Relaxed point defects in Pt11Ge6 (Amm2)

Each is one defect in a periodic cell, named by the atoms that it adds and removes. Nearby atoms may have rearranged, and its site needn't be the most stable one. Unless it was free, the lattice is the bulk crystal's, which may come from another functional.

One Pt vacancy (Ge18Pt32), relaxed in r2SCAN:
50
Lattice="6.9772 -5.7647 3.3936 13.9544 0 6.7873 -6.9772 0 6.7873" pbc="T T T"
Pt -1.466 -0.022 1.915
Pt 1.387 -0.015 1.892
Ge 1.729 -1.913 3.39
Ge 5.228 -1.909 3.404
Pt -3.495 -0.155 4.044
Pt 6.971 -3.347 4.492
Pt 3.49 -3.685 4.956
Pt 1.816 -1.527 5.83
Pt -1.778 -1.535 5.866
Pt 5.176 -1.519 5.852
Pt 8.811 -1.509 5.873
Ge 1.747 -3.869 6.785
Ge 8.667 -3.871 6.766
Ge 12.252 -3.884 6.779
Ge 5.251 -3.846 6.785
Ge -3.484 -0.002 6.925
Ge 3.48 -0.013 6.979
Ge 10.457 -0.145 7.132
Pt 10.463 -5.756 7.429
Pt 0.005 -2.451 7.887
Pt 7.026 -2.409 7.927
Pt 13.888 -2.427 7.943
Pt 3.485 -2.089 8.313
Pt -3.499 -2.045 8.308
Pt -1.398 -0.021 8.688
Pt 5.564 -0.01 8.718
Pt 8.428 -0.03 8.696
Pt 1.854 -4.226 9.223
Pt 5.136 -4.228 9.205
Pt 8.92 -4.161 9.217
Pt 12.008 -4.179 9.23
Pt 15.86 -4.236 9.245
Pt 18.99 -4.221 9.251
Ge 7.019 -5.706 9.916
Ge 13.944 -5.698 9.921
Ge 1.74 -1.918 10.202
Ge 5.222 -1.921 10.207
Ge 8.717 -1.927 10.194
Ge 12.194 -1.936 10.183
Pt 3.489 -0.033 10.839
Pt 6.959 -3.354 11.277
Pt 13.957 -3.365 11.252
Pt 10.455 -3.629 11.664
Pt 3.489 -3.715 11.786
Pt 8.397 -5.758 12.126
Pt 5.126 -1.521 12.673
Pt 8.728 -1.535 12.671
Ge 12.195 -3.862 13.585
Ge 8.726 -3.841 13.604
Ge 13.911 -5.696 16.705
